Lu4S4TeSe (C2/m)

Lu4S4TeSe was derived from Sc2S2Se (Immm; itself a constructed crystal) by replacing Sc by Lu, then replacing 50% of the Se by Te in an ordered pattern.

How was it computed?
We optimised the atoms and lattice with plane-wave r2SCAN in our DFT code, keeping the symmetry. We then ran the hybrid HSE06 (our DFT code) on the result. For comparison we relaxed it with PBEsol (our DFT code).

Computing times, on virtual CPUs of a shared AMD EPYC server
Method | k-points | One run
r2SCAN (our DFT code) | 5×4×5 | 1.7 min on 1 CPU
PBEsol (our DFT code) | 5×4×5 | 67 s on 1 CPU
HLE17 (VASP) | 5×4×5 | not given
r2SCAN+SOC (our DFT code) | 5×4×5 | 2.4 min on 4 CPUs
HSE06 (our DFT code) | 3×2×3 | 95 s on 1 CPU
LC-ωPBE (our DFT code) | 3×2×3 | 2.2 min on 1 CPU
One run is the wall time to compute the 10-atom cell from scratch, at fixed geometry with those k-points, plus any analysis of its bands, orbitals and charges, which differs between methods.

Spin-orbit coupling is left out of the properties listed below, though the crystal holds Te. The formation energy's elemental references include the S8 molecule.

What does the calculation predict?
Band gap (eV): r2SCAN gives 2.09, HSE06 gives 2.55, PBEsol gives 1.54
Formation energy (eV/atom): r2SCAN gives −2.171, PBEsol gives −1.880
Volume per atom (Å³): r2SCAN gives 26.91, PBEsol gives 26.01
Bulk modulus (GPa): PBEsol gives 53

In r2SCAN the gap is indirect; the valence edge is mainly Te p and S p; the conduction edge is mainly Lu d. LC-ωPBE typically makes a semiconductor's gap 4.5 eV too wide. The hybrid LC-ωPBE in our DFT code disagrees on the band gap, giving 7.16 eV.

What is known of its stability?
At 0 K, r2SCAN finds a vibration that is very soft or unstable. Its r2SCAN energy of mixing from Lu2S2Se and Lu2S2Te in the Immm structure is +13 meV/atom.

Where are the atoms?
The crystal is monoclinic (C2/m). Its primitive cell in POSCAR format:
Lu4S4TeSe
1.0
4.0101 5.2616 0
4.0107 -5.262 0
-2.0051 -2.6308 -6.377
S Lu Te Se
4 4 1 1
Direct
0.4494 0.75 0.3988
0.9449 0.25 0.3897
0.0506 0.75 0.6012
0.5551 0.25 0.6103
0.3258 0.4943 0.6711
0.8453 0.0057 0.6711
0.1742 0.0057 0.3289
0.6547 0.4943 0.3289
0.75 0.75 0
0.25 0.25 0